Relaxed structures from a DFT study of interstitial Au in SiC (P63mc)

They can include metastable forms and reference structures, such as a clean host or a free molecule. Learned potentials proposed many of the starting structures, and made any amorphous part.

A periodic cell (AuC200Si200, charge +2, net moment 1 μB), relaxed in HSE06:
401
Lattice="15.3638 0 0 -7.6819 13.3055 0 0 0 20.1123" pbc="T T T"
C 1.527 2.646 1.863
C 7.69 2.646 1.863
C 4.609 2.664 1.906
C 10.757 2.659 1.877
C 13.824 2.659 1.877
C -3.073 5.323 1.876
C -0.016 5.326 1.861
C 3.066 5.317 1.898
C 6.152 5.317 1.898
C 9.234 5.326 1.861
C -4.607 7.984 1.881
C -1.539 7.984 1.881
C 1.53 7.985 1.876
C 4.609 7.985 1.878
C 7.688 7.985 1.876
C -6.144 10.643 1.882
C -3.073 10.643 1.883
C -0.002 10.643 1.882
C 3.068 10.644 1.874
C 6.149 10.644 1.874
C -4.61 13.301 1.88
C -1.536 13.301 1.88
C 1.538 13.299 1.879
C 4.609 13.302 1.878
C 7.68 13.299 1.879
Si -0.013 1.763 2.498
Si 3.056 1.762 2.486
Si 6.162 1.762 2.486
Si 9.231 1.763 2.498
Si 12.291 1.768 2.504
Si -1.545 4.432 2.5
Si 1.495 4.416 2.454
Si 4.609 4.441 2.469
Si 7.723 4.416 2.454
Si 10.763 4.432 2.5
Si -3.073 7.096 2.507
Si -0.007 7.096 2.501
Si 3.063 7.112 2.484
Si 6.154 7.113 2.484
Si 9.225 7.096 2.501
Si -4.609 9.756 2.509
Si -1.537 9.756 2.509
Si 1.534 9.76 2.505
Si 4.609 9.771 2.489
Si 7.683 9.76 2.505
Si -6.15 12.413 2.506
Si -3.073 12.413 2.505
Si 0.004 12.413 2.506
Si 3.075 12.415 2.504
Si 6.143 12.415 2.504
C 1.454 4.393 4.327
C 7.764 4.393 4.327
C -0.015 1.758 4.393
C 3.049 1.76 4.391
C 6.169 1.76 4.391
C 9.232 1.758 4.393
C 12.291 1.766 4.397
C -1.552 4.428 4.395
C 10.77 4.428 4.395
C -3.073 7.094 4.402
C -0.004 7.093 4.4
C 3.057 7.106 4.384
C 6.161 7.106 4.383
C 9.221 7.093 4.4
C -4.609 9.757 4.403
C -1.537 9.757 4.403
C 1.535 9.76 4.401
C 4.609 9.772 4.371
C 7.683 9.76 4.401
C -6.15 12.414 4.402
C -3.073 12.419 4.403
C 0.004 12.414 4.402
C 3.075 12.414 4.397
C 6.142 12.414 4.397
C 4.609 4.441 4.477
Si 4.609 2.551 4.929
Si 2.884 5.35 4.878
Si 6.334 5.35 4.877
Si 1.499 2.639 5.009
Si 7.719 2.64 5.009
Si 10.765 2.654 5.019
Si 13.817 2.654 5.019
Si -3.073 5.322 5.024
Si -0.043 5.321 5.017
Si 9.261 5.321 5.017
Si -4.604 7.984 5.024
Si -1.542 7.984 5.024
Si 1.519 8 5.025
Si 4.609 8.003 4.987
Si 7.699 8 5.025
Si -6.144 10.641 5.026
Si -3.073 10.638 5.024
Si -0.002 10.641 5.026
Si 3.073 10.647 5.024
Si 6.145 10.647 5.024
Si -4.618 13.282 5.02
Si -1.528 13.282 5.02
Si 1.546 13.293 5.023
Si 4.609 13.3 5.023
Si 7.672 13.293 5.023
Si 4.609 4.588 6.358
C 2.899 5.139 6.746
C 6.319 5.14 6.746
C 4.609 8.275 6.803
C 3.074 0.018 6.908
C 6.143 0.018 6.908
C 12.291 0 6.909
C 1.467 2.599 6.9
C 7.751 2.599 6.9
C 10.767 2.654 6.906
C 13.814 2.654 6.906
C 4.609 2.763 6.885
C -3.073 5.321 6.91
C -0.009 5.317 6.906
C 9.227 5.317 6.906
C -4.609 7.983 6.91
C -1.537 7.983 6.91
C 1.545 7.977 6.91
C 7.673 7.977 6.91
C -6.144 10.647 6.913
C -3.073 10.647 6.91
C -0.002 10.647 6.913
C 3.058 10.677 6.91
C 6.16 10.677 6.91
C 1.546 13.294 6.909
C 7.672 13.294 6.909
Si 10.761 0.882 7.545
Si 13.821 0.882 7.545
Si -0.04 3.543 7.547
Si 9.258 3.544 7.547
Si 12.291 3.548 7.543
Si -1.543 6.211 7.544
Si 1.526 6.208 7.542
Si 7.692 6.209 7.543
Si 10.761 6.211 7.544
Si -3.073 8.87 7.544
Si -0.003 8.868 7.547
Si 9.221 8.868 7.546
Si -4.605 11.527 7.547
Si -1.541 11.527 7.547
Si 1.533 11.536 7.549
Si 4.609 11.538 7.547
Si 7.685 11.536 7.549
Si 1.505 0.85 7.552
Si 7.712 0.85 7.552
Si 4.609 0.867 7.556
Si 2.893 3.464 7.618
Si 6.325 3.464 7.618
Si 3.057 8.912 7.56
Si 6.161 8.912 7.56
Au 4.613 6.412 7.762
C 1.532 0.888 9.438
C 4.609 0.905 9.425
C 7.686 0.888 9.438
C 10.755 0.888 9.434
C 13.826 0.888 9.434
C -0.006 3.547 9.435
C 9.224 3.547 9.435
C 12.291 3.549 9.432
C -1.536 6.21 9.433
C 1.544 6.202 9.428
C 7.674 6.202 9.428
C 10.754 6.21 9.433
C -3.073 8.873 9.433
C 0.002 8.871 9.434
C 3.077 8.884 9.45
C 6.141 8.884 9.45
C 9.216 8.871 9.434
C -4.608 11.537 9.433
C -1.538 11.537 9.433
C 1.535 11.536 9.438
C 4.609 11.536 9.438
C 7.683 11.536 9.438
C 3.056 3.555 9.453
C 6.162 3.555 9.453
C 4.609 6.234 9.791
Si 3.066 0.001 10.061
Si 6.151 0.001 10.061
Si 12.291 0.001 10.062
Si 1.512 2.654 10.085
Si 4.609 2.67 10.069
Si 7.706 2.654 10.085
Si 10.761 2.659 10.062
Si 13.821 2.659 10.062
Si -3.073 5.323 10.058
Si -0.003 5.323 10.061
Si 3.056 5.338 10.132
Si 6.161 5.338 10.133
Si 9.221 5.323 10.061
Si -4.61 7.985 10.059
Si -1.536 7.985 10.059
Si 1.543 7.988 10.06
Si 4.609 8.02 10.147
Si 7.675 7.988 10.06
Si -6.148 10.646 10.06
Si -3.073 10.645 10.059
Si 0.002 10.645 10.06
Si 3.073 10.654 10.07
Si 6.145 10.654 10.07
Si 1.543 13.304 10.065
Si 7.675 13.304 10.065
C -0.001 0.003 11.946
C 3.075 0.005 11.94
C 6.143 0.005 11.94
C 9.218 0.003 11.946
C 12.291 0.004 11.945
C -1.537 2.663 11.944
C 4.609 2.668 11.943
C 10.755 2.663 11.944
C -3.073 5.324 11.941
C -0.001 5.323 11.944
C 9.219 5.323 11.944
C -4.61 7.985 11.941
C -1.536 7.985 11.941
C 1.538 7.983 11.944
C 7.68 7.983 11.944
C -6.145 10.647 11.942
C -3.073 10.647 11.94
C -0.001 10.647 11.942
C 1.53 2.661 11.956
C 7.687 2.661 11.956
C 3.049 5.311 12.002
C 6.169 5.311 12.002
C 4.609 8.027 12.017
C 3.073 10.654 11.954
C 6.145 10.654 11.954
Si -0.006 1.773 12.581
Si 3.071 1.776 12.578
Si 6.147 1.776 12.578
Si 9.224 1.773 12.581
Si 12.291 1.776 12.575
Si -1.539 4.438 12.573
Si 1.521 4.432 12.604
Si 4.609 4.439 12.597
Si 7.697 4.432 12.604
Si 10.757 4.438 12.573
Si -3.073 7.098 12.571
Si 0 7.098 12.574
Si 3.072 7.106 12.598
Si 6.145 7.106 12.598
Si 9.218 7.098 12.574
Si -4.61 9.759 12.571
Si -1.536 9.759 12.571
Si 1.538 9.761 12.575
Si 4.609 9.784 12.611
Si 7.68 9.761 12.575
Si -6.146 12.42 12.573
Si -3.073 12.419 12.572
Si 0 12.42 12.573
Si 3.072 12.424 12.579
Si 6.146 12.424 12.579
C -0.001 1.775 14.467
C 3.073 1.776 14.466
C 6.145 1.776 14.466
C 9.219 1.775 14.467
C 12.291 1.776 14.464
C -1.537 4.437 14.463
C 1.527 4.432 14.484
C 4.609 4.435 14.481
C 7.69 4.432 14.484
C 10.755 4.437 14.463
C -3.073 7.098 14.46
C 0 7.097 14.464
C 3.07 7.099 14.483
C 6.148 7.099 14.483
C 9.218 7.097 14.464
C -4.609 9.759 14.46
C -1.537 9.759 14.46
C 1.537 9.759 14.466
C 4.609 9.773 14.491
C 7.681 9.759 14.466
C -6.145 12.421 14.462
C -3.073 12.42 14.46
C -0.001 12.421 14.462
C 3.072 12.423 14.467
C 6.146 12.423 14.467
Si 0 0.001 15.085
Si 3.073 0 15.083
Si 6.144 0 15.083
Si 9.218 0.001 15.085
Si 12.291 0.003 15.086
Si -1.538 2.663 15.084
Si 1.533 2.659 15.091
Si 4.609 2.661 15.091
Si 7.684 2.659 15.091
Si 10.756 2.663 15.084
Si -3.073 5.324 15.081
Si -0.005 5.325 15.09
Si 3.069 5.323 15.094
Si 6.149 5.323 15.094
Si 9.223 5.325 15.09
Si -4.609 7.985 15.081
Si -1.537 7.985 15.081
Si 1.533 7.986 15.09
Si 4.609 7.99 15.094
Si 7.684 7.986 15.09
Si -6.145 10.646 15.082
Si -3.073 10.645 15.081
Si -0.001 10.646 15.082
Si 3.07 10.651 15.094
Si 6.148 10.651 15.094
C 0 0 16.969
C 3.074 0 16.97
C 6.144 0 16.97
C 9.218 0 16.969
C 12.291 0.001 16.97
C -1.537 2.661 16.968
C 1.536 2.659 16.975
C 4.609 2.66 16.976
C 7.681 2.659 16.975
C 10.755 2.661 16.968
C -3.073 5.323 16.965
C -0.003 5.324 16.974
C 3.072 5.322 16.979
C 6.146 5.322 16.979
C 9.22 5.324 16.974
C -4.608 7.986 16.966
C -1.538 7.986 16.966
C 1.534 7.985 16.975
C 4.609 7.984 16.979
C 7.684 7.985 16.975
C -6.144 10.645 16.968
C -3.073 10.645 16.967
C -0.002 10.645 16.968
C 3.069 10.647 16.976
C 6.148 10.647 16.976
Si 1.536 0.883 17.593
Si 4.609 0.886 17.597
Si 7.682 0.883 17.593
Si 10.754 0.887 17.594
Si 13.827 0.887 17.594
Si -0.003 3.548 17.593
Si 3.072 3.547 17.597
Si 6.146 3.547 17.597
Si 9.221 3.548 17.593
Si 12.291 3.55 17.592
Si -1.54 6.213 17.591
Si 1.535 6.211 17.597
Si 4.609 6.21 17.598
Si 7.683 6.211 17.597
Si 10.758 6.213 17.591
Si -3.073 8.872 17.593
Si -0.003 8.872 17.594
Si 3.071 8.872 17.597
Si 6.147 8.872 17.597
Si 9.221 8.872 17.594
Si -4.608 11.53 17.593
Si -1.538 11.53 17.593
Si 1.533 11.532 17.596
Si 4.609 11.533 17.597
Si 7.684 11.532 17.596
C 1.536 0.88 19.484
C 4.609 0.888 19.496
C 7.682 0.88 19.484
C 10.754 0.885 19.487
C 13.827 0.885 19.487
C -0.003 3.547 19.484
C 3.072 3.546 19.494
C 6.146 3.546 19.494
C 9.22 3.547 19.484
C 12.291 3.549 19.485
C -1.541 6.213 19.481
C 1.536 6.208 19.493
C 4.609 6.207 19.495
C 7.682 6.208 19.493
C 10.759 6.213 19.481
C -3.073 8.872 19.486
C -0.003 8.871 19.487
C 3.071 8.87 19.489
C 6.147 8.87 19.489
C 9.221 8.871 19.487
C -4.608 11.53 19.487
C -1.538 11.53 19.487
C 1.533 11.53 19.487
C 4.609 11.53 19.488
C 7.684 11.53 19.487
Si 1.53 2.652 20.089
Si 4.609 2.661 20.102
Si 7.688 2.652 20.089
Si 10.757 2.659 20.101
Si 13.825 2.659 20.101
Si -3.073 5.323 20.1
Si -0.01 5.324 20.091
Si 3.071 5.32 20.098
Si 6.147 5.32 20.098
Si 9.228 5.324 20.091
Si -4.607 7.985 20.104
Si -1.539 7.985 20.104
Si 1.532 7.987 20.1
Si 4.609 7.987 20.098
Si 7.686 7.987 20.1
Si -6.145 10.644 20.105
Si -3.073 10.643 20.105
Si -0.001 10.644 20.105
Si 3.07 10.646 20.101
Si 6.148 10.646 20.101
Si -4.611 13.3 20.101
Si -1.535 13.3 20.101
Si 1.538 13.301 20.102
Si 4.609 13.304 20.103
Si 7.68 13.301 20.102

A periodic cell (AuC200Si200, charge +1), relaxed in HSE06:
401
Lattice="15.3638 0 0 -7.6819 13.3055 0 0 0 20.1123" pbc="T T T"
C 12.291 0 1.877
C 1.531 2.659 1.877
C 4.613 2.657 1.901
C 7.696 2.661 1.866
C 10.757 2.662 1.878
C 13.82 2.665 1.868
C -0.008 5.325 1.876
C 3.071 5.328 1.901
C 6.137 5.318 1.911
C 9.218 5.323 1.883
C 12.288 5.324 1.882
C -1.54 7.984 1.881
C 1.523 7.994 1.862
C 4.615 7.996 1.866
C 7.682 7.984 1.883
C 10.753 7.983 1.884
C -3.075 10.642 1.881
C -0.003 10.643 1.877
C 3.071 10.647 1.878
C 6.147 10.647 1.878
C 9.218 10.642 1.882
C -4.611 13.298 1.876
C -1.535 13.29 1.862
C 1.537 13.304 1.878
C 7.681 13.298 1.868
Si 6.178 1.748 2.461
Si -0.019 1.763 2.488
Si 3.059 1.758 2.493
Si 9.231 1.769 2.501
Si 12.292 1.773 2.505
Si -1.542 4.433 2.507
Si 1.515 4.432 2.493
Si 4.597 4.429 2.489
Si 7.694 4.426 2.495
Si 10.758 4.433 2.509
Si -3.075 7.096 2.511
Si -0.005 7.099 2.505
Si 3.066 7.138 2.461
Si 6.143 7.112 2.495
Si 9.22 7.098 2.509
Si -4.611 9.757 2.511
Si -1.538 9.757 2.51
Si 1.532 9.765 2.503
Si 4.61 9.772 2.501
Si 7.681 9.762 2.509
Si -6.151 12.416 2.507
Si -3.073 12.413 2.505
Si 0.004 12.412 2.503
Si 3.075 12.42 2.506
Si 6.145 12.421 2.505
C 6.218 1.724 4.331
C 3.065 7.185 4.331
C -0.023 1.761 4.35
C 3.068 1.755 4.386
C 9.236 1.769 4.394
C 12.29 1.772 4.395
C -1.543 4.433 4.401
C 1.517 4.442 4.386
C 7.696 4.422 4.398
C 10.756 4.433 4.404
C -3.075 7.095 4.404
C -0.002 7.1 4.4
C 6.141 7.116 4.398
C 9.215 7.095 4.405
C -4.612 9.757 4.404
C -1.537 9.757 4.403
C 1.533 9.772 4.397
C 4.613 9.776 4.394
C 7.68 9.76 4.404
C -6.151 12.415 4.401
C -3.071 12.416 4.4
C 0.011 12.408 4.397
C 3.076 12.421 4.397
C 6.143 12.42 4.395
C 4.594 4.427 4.501
Si 4.674 2.488 4.898
Si 2.955 5.465 4.898
Si 12.293 0.002 5.023
Si 15.355 0.002 5.025
Si 1.501 2.642 5.005
Si 7.715 2.64 5.015
Si 10.767 2.657 5.025
Si 13.825 2.654 5.025
Si -3.072 5.322 5.028
Si -0.022 5.325 5.029
Si 9.235 5.324 5.024
Si 6.219 5.365 4.954
Si -4.607 7.985 5.026
Si -1.541 7.985 5.027
Si 1.515 8.017 5.021
Si 4.607 8.024 5.015
Si 7.692 7.998 5.024
Si -6.146 10.646 5.028
Si -3.074 10.64 5.027
Si -0.002 10.644 5.026
Si 3.071 10.655 5.021
Si 6.148 10.658 5.025
Si -4.618 13.286 5.029
Si -1.519 13.271 5.021
Si 1.544 13.299 5.021
Si 4.423 4.329 6.429
C 1.272 2.509 6.778
C 4.886 2.59 6.758
C 3.149 5.599 6.758
C 3.067 0.01 6.91
C 7.78 2.633 6.905
C 10.766 2.659 6.91
C 13.777 2.658 6.909
C 0.006 5.313 6.91
C 6.052 5.269 6.893
C 9.2 5.315 6.912
C 12.285 5.322 6.914
C -1.538 7.983 6.912
C 1.534 7.993 6.91
C 7.666 7.972 6.912
C 10.751 7.982 6.912
C 4.633 8.084 6.905
C -3.075 10.644 6.912
C -0.001 10.645 6.912
C 9.214 10.64 6.914
C 3.07 10.658 6.907
C 6.149 10.657 6.91
C -1.53 13.299 6.91
C 1.546 13.297 6.907
C 4.604 13.303 6.908
C 7.653 13.264 6.909
Si 1.489 0.875 7.534
Si 4.607 0.884 7.545
Si 7.704 0.857 7.548
Si 10.761 0.884 7.543
Si 13.822 0.884 7.54
Si -0.035 3.514 7.534
Si 12.285 3.544 7.545
Si -1.533 6.207 7.545
Si 1.532 6.209 7.545
Si 10.755 6.214 7.547
Si -3.073 8.871 7.544
Si -0.005 8.874 7.544
Si 3.057 8.906 7.547
Si 9.223 8.869 7.547
Si -4.61 11.536 7.545
Si -1.536 11.526 7.544
Si 1.535 11.531 7.543
Si 4.609 11.539 7.543
Si 7.675 11.529 7.545
Si 6.314 3.432 7.615
Si 9.268 3.539 7.553
Si 7.69 6.215 7.558
Si 4.592 6.414 7.615
Si 6.162 8.919 7.553
Au 2.834 3.411 7.756
C 1.525 0.89 9.439
C 4.614 0.903 9.432
C 7.687 0.884 9.437
C 10.755 0.887 9.435
C 13.824 0.886 9.435
C -0.004 3.538 9.439
C 9.226 3.545 9.44
C 12.29 3.548 9.437
C -1.533 6.208 9.434
C 1.552 6.206 9.432
C 7.671 6.204 9.428
C 10.752 6.209 9.434
C -3.073 8.871 9.434
C 0.001 8.87 9.434
C 3.072 8.877 9.437
C 6.146 8.879 9.44
C 9.217 8.869 9.434
C -4.609 11.536 9.434
C -1.537 11.533 9.434
C 1.536 11.532 9.434
C 4.608 11.533 9.435
C 7.681 11.532 9.437
C 6.163 3.534 9.454
C 4.605 6.232 9.454
C 3.094 3.561 9.785
Si -0.001 0.005 10.063
Si 3.063 0.013 10.052
Si 6.144 0.002 10.06
Si 12.294 0.002 10.059
Si 7.704 2.647 10.085
Si -1.533 2.659 10.063
Si 1.535 2.661 10.119
Si 4.613 2.656 10.132
Si 10.765 2.658 10.064
Si -3.069 5.32 10.057
Si 0.006 5.308 10.052
Si 3.07 5.329 10.132
Si 6.141 5.32 10.066
Si 9.223 5.318 10.061
Si -4.608 7.984 10.058
Si -1.536 7.981 10.057
Si 1.537 7.982 10.06
Si 4.608 8.011 10.085
Si 7.68 7.991 10.061
Si -6.146 10.65 10.057
Si -3.075 10.647 10.057
Si -0.001 10.645 10.058
Si 3.073 10.652 10.062
Si 6.147 10.656 10.064
Si 1.542 13.302 10.062
C 3.074 0.005 11.942
C 6.149 0 11.946
C 9.22 0 11.945
C 12.29 0 11.945
C 10.756 2.66 11.947
C -3.072 5.323 11.942
C 0.004 5.322 11.942
C 6.142 5.321 11.945
C 9.216 5.323 11.942
C -4.609 7.984 11.941
C -1.536 7.983 11.941
C 1.537 7.987 11.946
C 7.681 7.982 11.942
C -6.145 10.645 11.942
C -3.073 10.646 11.941
C 0 10.645 11.942
C 3.073 10.647 11.945
C 6.145 10.647 11.947
C 15.359 -0.001 11.951
C 1.509 2.646 12.004
C 4.641 2.646 12.006
C 7.69 2.657 11.959
C 13.824 2.658 11.951
C 3.075 5.359 12.006
C 4.609 7.993 11.959
Si -0.012 1.767 12.601
Si 3.071 1.774 12.591
Si 6.159 1.764 12.606
Si 9.226 1.771 12.581
Si 12.292 1.774 12.576
Si -1.534 4.433 12.571
Si 1.535 4.434 12.591
Si 4.607 4.434 12.595
Si 7.682 4.434 12.578
Si 10.757 4.435 12.572
Si -3.072 7.096 12.57
Si 0.001 7.095 12.571
Si 3.07 7.114 12.606
Si 6.144 7.098 12.578
Si 9.219 7.098 12.572
Si -4.609 9.759 12.57
Si -1.537 9.758 12.569
Si 1.534 9.759 12.573
Si 4.61 9.766 12.581
Si 7.682 9.76 12.572
Si -6.146 12.423 12.572
Si -3.074 12.421 12.571
Si 0 12.417 12.573
Si 3.074 12.42 12.574
Si 6.145 12.42 12.576
C -0.01 1.769 14.486
C 3.074 1.772 14.481
C 6.156 1.768 14.488
C 9.221 1.774 14.469
C 12.289 1.774 14.466
C -1.536 4.435 14.465
C 1.535 4.438 14.481
C 4.611 4.437 14.482
C 7.681 4.435 14.467
C 10.754 4.436 14.463
C -3.073 7.097 14.46
C 0.001 7.097 14.464
C 3.072 7.109 14.488
C 6.145 7.096 14.467
C 9.218 7.097 14.462
C -4.609 9.757 14.46
C -1.537 9.758 14.46
C 1.536 9.759 14.464
C 4.609 9.761 14.469
C 7.682 9.757 14.463
C -6.146 12.419 14.465
C -3.072 12.419 14.464
C 0.001 12.418 14.464
C 3.073 12.419 14.464
C 6.144 12.418 14.466
Si 3.073 -0.001 15.088
Si 9.219 -0.001 15.084
Si 12.291 0 15.085
Si 1.533 2.66 15.091
Si 4.612 2.659 15.093
Si 7.687 2.66 15.093
Si 10.756 2.661 15.084
Si 13.824 2.661 15.09
Si -3.072 5.323 15.081
Si -0.001 5.324 15.088
Si 3.072 5.327 15.093
Si 6.146 5.323 15.091
Si 9.218 5.324 15.084
Si -4.609 7.984 15.081
Si -1.537 7.984 15.08
Si 1.533 7.988 15.091
Si 4.61 7.989 15.093
Si 7.683 7.984 15.084
Si -6.145 10.645 15.081
Si -3.073 10.644 15.08
Si -0.001 10.645 15.081
Si 3.072 10.646 15.084
Si 6.146 10.646 15.084
Si -1.535 13.301 15.091
Si 7.68 13.303 15.09
C 9.218 0 16.969
C 12.29 0 16.969
C 1.536 2.661 16.977
C 4.61 2.661 16.979
C 7.684 2.663 16.977
C 10.755 2.662 16.969
C 13.825 2.663 16.974
C -3.074 5.324 16.967
C -0.002 5.324 16.974
C 3.073 5.324 16.979
C 6.147 5.323 16.977
C 9.217 5.324 16.971
C -4.61 7.983 16.967
C -1.539 7.984 16.966
C 1.533 7.985 16.975
C 4.612 7.985 16.977
C 7.683 7.982 16.971
C -6.145 10.643 16.967
C -3.074 10.643 16.966
C -0.001 10.644 16.966
C 3.072 10.645 16.969
C 6.146 10.645 16.969
C -4.609 13.303 16.974
C -1.537 13.302 16.975
C 7.682 13.303 16.974
Si 1.536 0.886 17.597
Si 4.608 0.886 17.598
Si 7.683 0.885 17.594
Si 10.755 0.888 17.594
Si 13.827 0.887 17.595
Si -0.002 3.549 17.597
Si 3.072 3.548 17.599
Si 6.146 3.549 17.599
Si 9.222 3.55 17.595
Si 12.289 3.551 17.595
Si -1.539 6.211 17.595
Si 1.535 6.21 17.598
Si 4.609 6.21 17.599
Si 7.682 6.21 17.6
Si 10.755 6.211 17.595
Si -3.074 8.87 17.594
Si -0.005 8.872 17.593
Si 3.071 8.873 17.594
Si 6.149 8.873 17.595
Si 9.219 8.87 17.595
Si -4.61 11.529 17.595
Si -1.538 11.527 17.593
Si 1.535 11.531 17.594
Si 4.609 11.532 17.594
Si 7.683 11.53 17.595
C 1.536 0.886 19.488
C 4.608 0.887 19.494
C 7.682 0.886 19.485
C 10.754 0.888 19.487
C 13.827 0.887 19.485
C -0.002 3.55 19.488
C 3.073 3.549 19.496
C 6.146 3.549 19.496
C 9.222 3.551 19.485
C 12.288 3.552 19.484
C -1.54 6.211 19.487
C 1.536 6.209 19.494
C 4.609 6.21 19.496
C 7.679 6.208 19.499
C 10.753 6.211 19.488
C -3.076 8.869 19.487
C -0.007 8.872 19.482
C 3.071 8.872 19.485
C 6.149 8.873 19.485
C 9.218 8.869 19.488
C -4.61 11.528 19.487
C -1.539 11.526 19.482
C 1.534 11.531 19.486
C 4.609 11.532 19.487
C 7.683 11.528 19.484
Si 9.22 -0.001 20.103
Si 12.291 0.001 20.104
Si 1.532 2.659 20.102
Si 4.609 2.661 20.104
Si 7.691 2.661 20.093
Si 10.757 2.662 20.104
Si 13.823 2.663 20.1
Si -3.075 5.323 20.106
Si -0.006 5.323 20.103
Si 3.072 5.323 20.104
Si 6.142 5.321 20.109
Si 9.221 5.322 20.105
Si -4.61 7.983 20.107
Si -1.54 7.984 20.106
Si 1.528 7.99 20.094
Si 4.613 7.992 20.093
Si 7.683 7.986 20.105
Si -6.146 10.643 20.106
Si -3.075 10.642 20.106
Si -0.003 10.643 20.103
Si 3.072 10.647 20.103
Si 6.147 10.647 20.104
Si -4.612 13.301 20.103
Si -1.535 13.296 20.094
Si 7.68 13.301 20.1
